Relaxed crystal structures

CaRhIn5 (P4/mmm), relaxed in r2SCAN:
{"group": "P4/mmm", "cell": {"a": 4.655, "c": 7.507}, "sites": [["Ca", "1a", 0, 0, 0], ["Rh", "1b", 0, 0, 0.5], ["In", "1c", 0.5, 0.5, 0], ["In", "4i", 0, 0.5, 0.3023]]}

YMgPtIn4 (P4/mmm), relaxed in r2SCAN:
{"group": "P4/mmm", "cell": {"a": 4.67, "c": 7.369}, "sites": [["Y", "1a", 0, 0, 0], ["Pt", "1b", 0, 0, 0.5], ["Mg", "1c", 0.5, 0.5, 0], ["In", "4i", 0, 0.5, 0.2942]]}

LuMgNiIn4 (P4/mmm), relaxed in r2SCAN:
{"group": "P4/mmm", "cell": {"a": 4.55, "c": 7.216}, "sites": [["Lu", "1a", 0, 0, 0], ["Ni", "1b", 0, 0, 0.5], ["Mg", "1c", 0.5, 0.5, 0], ["In", "4i", 0, 0.5, 0.2979]]}

LuNiZnIn4 (P4/mmm), relaxed in PBEsol:
{"group": "P4/mmm", "cell": {"a": 4.438, "c": 7.11}, "sites": [["Lu", "1a", 0, 0, 0], ["Ni", "1b", 0, 0, 0.5], ["Zn", "1c", 0.5, 0.5, 0], ["In", "4i", 0, 0.5, 0.2941]]}

LuMgPdIn4 (P4/mmm), relaxed in PBEsol:
{"group": "P4/mmm", "cell": {"a": 4.608, "c": 7.225}, "sites": [["Lu", "1a", 0, 0, 0], ["Pd", "1b", 0, 0, 0.5], ["Mg", "1c", 0.5, 0.5, 0], ["In", "4i", 0, 0.5, 0.2903]]}

LuNiCdIn4 (P4/mmm), relaxed in r2SCAN:
{"group": "P4/mmm", "cell": {"a": 4.546, "c": 7.246}, "sites": [["Lu", "1a", 0, 0, 0], ["Ni", "1b", 0, 0, 0.5], ["Cd", "1c", 0.5, 0.5, 0], ["In", "4i", 0, 0.5, 0.2987]]}
